Relaxed structures from a DFT study of SiH4 adsorbed on Si-terminated tetragonal MoSi2(112) precovered with 14.5 F per nm²

They can include metastable forms and reference structures, such as a clean host or a free molecule. Learned potentials proposed many of the starting structures, and made any amorphous part.

A slab (F18H4Mo24Si61), relaxed in rev-vdW-DF2 with the first 48 atoms held:
107
Lattice="12.8556 0 0 -3.222 9.6417 0 0 0 27.5" pbc="T T F"
Si 3.178 3.18 6
Si 9.606 3.18 6
Si -0.039 6.394 6
Si 6.389 6.394 6
Si 3.172 9.608 6
Si 9.6 9.608 6
Si 5.609 2.397 6.673
Si 12.036 2.397 6.673
Si 2.392 5.611 6.673
Si 8.82 5.611 6.673
Si -0.825 8.825 6.673
Si 5.603 8.825 6.673
Mo 1.581 1.583 7.321
Mo 8.009 1.583 7.321
Mo 4.793 4.797 7.321
Mo 11.22 4.797 7.321
Mo 1.576 8.011 7.321
Mo 8.004 8.011 7.321
Si 3.982 0.769 7.968
Si 10.41 0.769 7.968
Si 0.765 3.983 7.968
Si 7.193 3.983 7.968
Si 3.977 7.197 7.968
Si 10.404 7.197 7.968
Si 3.196 3.199 8.641
Si 9.624 3.199 8.641
Si -0.02 6.413 8.641
Si 6.407 6.413 8.641
Si 3.191 9.627 8.641
Si 9.619 9.627 8.641
Mo 5.597 2.385 9.289
Mo 12.024 2.385 9.289
Mo 2.38 5.599 9.289
Mo 8.808 5.599 9.289
Mo -0.836 8.813 9.289
Mo 5.591 8.813 9.289
Si 1.57 1.571 9.937
Si 7.997 1.571 9.937
Si 4.781 4.785 9.937
Si 11.209 4.785 9.937
Si 1.564 7.999 9.937
Si 7.992 7.999 9.937
Si 4 0.787 10.609
Si 10.428 0.787 10.609
Si 0.784 4.001 10.609
Si 7.212 4.001 10.609
Si 3.995 7.215 10.609
Si 10.423 7.215 10.609
Mo 3.19 3.174 11.218
Mo 9.595 3.18 11.235
Mo 6.376 6.385 11.227
Mo 3.168 9.597 11.232
Mo -0.026 6.4 11.256
Mo 9.617 9.636 11.298
Si 5.598 2.312 11.91
Si 2.375 5.561 11.876
Si 11.965 2.419 12.025
Si 8.755 5.555 12.029
Si -0.845 8.822 11.967
Si 5.546 8.756 12.046
Si 8.027 1.577 12.442
Si 4.778 4.763 12.397
Si 1.657 1.64 12.527
Si -1.598 4.839 12.516
Si 1.573 7.982 12.529
Si 7.986 8.013 12.481
Mo 0.822 4.013 13.139
Mo 10.418 7.235 13.144
Mo 4.073 0.773 13.185
Mo 10.417 0.841 13.225
Mo 3.981 7.134 13.248
Mo 7.146 3.993 13.258
Si 0.02 6.332 13.829
Si 9.396 9.414 13.864
Si 2.957 2.987 14.161
Si 8.813 2.612 14.444
Si 5.466 2.521 14.49
Si 5.438 5.494 14.535
Si 2.416 5.601 14.524
Si 2.571 8.998 14.466
Si -1.086 8.17 14.941
F 0.017 3.058 15.013
F 9.65 6.094 14.954
F 6.414 9.28 15.037
F -0.203 9.567 15.03
Si 11.418 2.239 15.055
Si 8.118 5.412 15.088
Si 5.036 8.35 15.092
F 0.493 0.454 15.201
F 10.546 3.682 15.228
F 7.236 0.175 15.316
F 7.4 6.879 15.362
F 2.624 2.606 15.714
F 1.981 8.544 15.907
F 8.623 2.168 15.981
F 5.546 2.322 16.084
F 5.205 5.202 16.103
F 2.317 5.554 16.13
H -0.428 5.423 16.272
F -1.37 7.922 16.485
F 11.403 1.702 16.551
F 8.219 4.845 16.573
F 5.057 7.927 16.621
Si -0.395 5.21 17.761
H 0.25 3.893 18.012
H 11.05 5.208 18.238
H 0.38 6.317 18.377

A slab (F18H4Mo24Si61), relaxed in rev-vdW-DF2 with the first 48 atoms held:
107
Lattice="12.8556 0 0 -3.222 9.6417 0 0 0 27.5" pbc="T T F"
Si 3.178 3.18 6
Si 9.606 3.18 6
Si -0.039 6.394 6
Si 6.389 6.394 6
Si 3.172 9.608 6
Si 9.6 9.608 6
Si 5.609 2.397 6.673
Si 12.036 2.397 6.673
Si 2.392 5.611 6.673
Si 8.82 5.611 6.673
Si -0.825 8.825 6.673
Si 5.603 8.825 6.673
Mo 1.581 1.583 7.321
Mo 8.009 1.583 7.321
Mo 4.793 4.797 7.321
Mo 11.22 4.797 7.321
Mo 1.576 8.011 7.321
Mo 8.004 8.011 7.321
Si 3.982 0.769 7.968
Si 10.41 0.769 7.968
Si 0.765 3.983 7.968
Si 7.193 3.983 7.968
Si 3.977 7.197 7.968
Si 10.404 7.197 7.968
Si 3.196 3.199 8.641
Si 9.624 3.199 8.641
Si -0.02 6.413 8.641
Si 6.407 6.413 8.641
Si 3.191 9.627 8.641
Si 9.619 9.627 8.641
Mo 5.597 2.385 9.289
Mo 12.024 2.385 9.289
Mo 2.38 5.599 9.289
Mo 8.808 5.599 9.289
Mo -0.836 8.813 9.289
Mo 5.591 8.813 9.289
Si 1.57 1.571 9.937
Si 7.997 1.571 9.937
Si 4.781 4.785 9.937
Si 11.209 4.785 9.937
Si 1.564 7.999 9.937
Si 7.992 7.999 9.937
Si 4 0.787 10.609
Si 10.428 0.787 10.609
Si 0.784 4.001 10.609
Si 7.212 4.001 10.609
Si 3.995 7.215 10.609
Si 10.423 7.215 10.609
Mo 3.19 3.183 11.229
Mo 9.592 3.176 11.222
Mo 6.389 6.381 11.226
Mo 3.179 9.604 11.21
Mo 9.594 9.616 11.242
Mo -0.024 6.415 11.296
Si 5.561 2.353 11.894
Si 2.382 5.588 11.892
Si 5.593 8.735 11.932
Si 11.962 2.371 12.036
Si -0.877 8.824 12.03
Si 8.751 5.537 12.067
Si 7.995 1.564 12.385
Si 8.018 8.017 12.448
Si 1.604 1.62 12.481
Si 4.827 4.768 12.47
Si 11.205 4.81 12.483
Si 1.653 8.076 12.534
Mo 4.048 0.82 13.16
Mo 0.838 4.064 13.168
Mo 4.017 7.149 13.165
Mo 10.412 7.265 13.245
Mo 10.354 0.79 13.252
Mo 7.166 3.909 13.254
Si -0.265 6.19 13.929
Si 2.868 2.843 14.118
Si 2.912 9.3 14.299
Si 5.701 2.27 14.506
Si 2.465 5.639 14.489
Si 5.596 5.762 14.549
Si 5.35 9.013 14.483
Si 8.769 9.043 14.463
Si 8.642 2.287 14.556
F -0.024 2.979 14.968
F 9.54 6.095 15.037
F 0.715 7.101 14.977
F -0.035 9.551 15.031
Si 11.334 2.219 15.063
Si 8.153 5.171 15.106
Si -1.469 8.7 15.063
F 0.851 0.476 15.265
F 10.521 3.645 15.32
F 7.113 6.598 15.323
F 2.726 2.697 15.727
F 2.516 8.991 15.844
F 5.149 5.215 16
F 8.576 8.569 15.989
F 8.446 2.013 16.131
F 5.562 2.293 16.104
H -0.704 5.434 16.083
F 2.426 5.492 16.085
F 5.537 8.746 16.061
F 11.435 1.662 16.552
F 8.21 4.741 16.633
F -1.436 8.135 16.55
Si -0.596 5.306 17.59
H -0.041 3.953 17.86
H 10.879 5.44 18.126
H 0.305 6.377 18.083

A slab (F18H4Mo24Si61), relaxed in rev-vdW-DF2 with the first 48 atoms held:
107
Lattice="12.8556 0 0 -3.222 9.6417 0 0 0 27.5" pbc="T T F"
Si 3.178 3.18 6
Si 9.606 3.18 6
Si -0.039 6.394 6
Si 6.389 6.394 6
Si 3.172 9.608 6
Si 9.6 9.608 6
Si 5.609 2.397 6.673
Si 12.036 2.397 6.673
Si 2.392 5.611 6.673
Si 8.82 5.611 6.673
Si -0.825 8.825 6.673
Si 5.603 8.825 6.673
Mo 1.581 1.583 7.321
Mo 8.009 1.583 7.321
Mo 4.793 4.797 7.321
Mo 11.22 4.797 7.321
Mo 1.576 8.011 7.321
Mo 8.004 8.011 7.321
Si 3.982 0.769 7.968
Si 10.41 0.769 7.968
Si 0.765 3.983 7.968
Si 7.193 3.983 7.968
Si 3.977 7.197 7.968
Si 10.404 7.197 7.968
Si 3.196 3.199 8.641
Si 9.624 3.199 8.641
Si -0.02 6.413 8.641
Si 6.407 6.413 8.641
Si 3.191 9.627 8.641
Si 9.619 9.627 8.641
Mo 5.597 2.385 9.289
Mo 12.024 2.385 9.289
Mo 2.38 5.599 9.289
Mo 8.808 5.599 9.289
Mo -0.836 8.813 9.289
Mo 5.591 8.813 9.289
Si 1.57 1.571 9.937
Si 7.997 1.571 9.937
Si 4.781 4.785 9.937
Si 11.209 4.785 9.937
Si 1.564 7.999 9.937
Si 7.992 7.999 9.937
Si 4 0.787 10.609
Si 10.428 0.787 10.609
Si 0.784 4.001 10.609
Si 7.212 4.001 10.609
Si 3.995 7.215 10.609
Si 10.423 7.215 10.609
Mo 3.192 3.18 11.225
Mo 9.593 3.179 11.221
Mo 6.388 6.383 11.227
Mo 3.176 9.602 11.216
Mo 9.593 9.62 11.238
Mo -0.018 6.416 11.298
Si 5.56 2.35 11.897
Si 2.39 5.582 11.883
Si 5.597 8.735 11.94
Si 11.963 2.374 12.035
Si -0.885 8.83 12.026
Si 8.747 5.54 12.068
Si 7.997 1.568 12.381
Si 1.606 1.62 12.48
Si 4.832 4.765 12.472
Si 11.204 4.811 12.489
Si 8.02 8.031 12.457
Si 1.648 8.065 12.548
Mo 4.045 0.815 13.161
Mo 0.845 4.059 13.161
Mo 4.016 7.145 13.168
Mo 10.403 7.263 13.23
Mo 10.353 0.804 13.257
Mo 7.166 3.906 13.256
Si -0.248 6.21 13.878
Si 2.869 2.829 14.127
Si 2.907 9.3 14.293
Si 5.699 2.268 14.511
Si 2.494 5.594 14.476
Si 5.346 9.018 14.491
Si 8.787 9.074 14.475
Si 8.627 2.271 14.562
Si 5.605 5.764 14.554
F -0.003 2.987 14.971
F 9.541 6.104 15.031
F -0.047 9.524 15.036
Si 11.333 2.268 15.074
Si 8.164 5.168 15.106
Si -1.467 8.655 15.077
F 0.819 0.443 15.231
F 0.506 6.955 15.171
F 10.579 3.717 15.327
F 7.113 6.599 15.31
F 2.709 2.659 15.73
F 2.486 8.968 15.826
F 5.162 5.212 16.002
F 8.559 8.575 15.986
F 8.453 2.025 16.144
F 5.558 2.285 16.108
F 2.459 5.457 16.068
F 5.538 8.749 16.066
F 11.432 1.689 16.553
F 8.213 4.748 16.633
F -1.487 8.123 16.57
H 3.825 7.286 18.043
H 1.423 7.619 18.272
Si 2.761 7.965 18.834
H 2.959 9.441 18.777
H 2.832 7.509 20.25
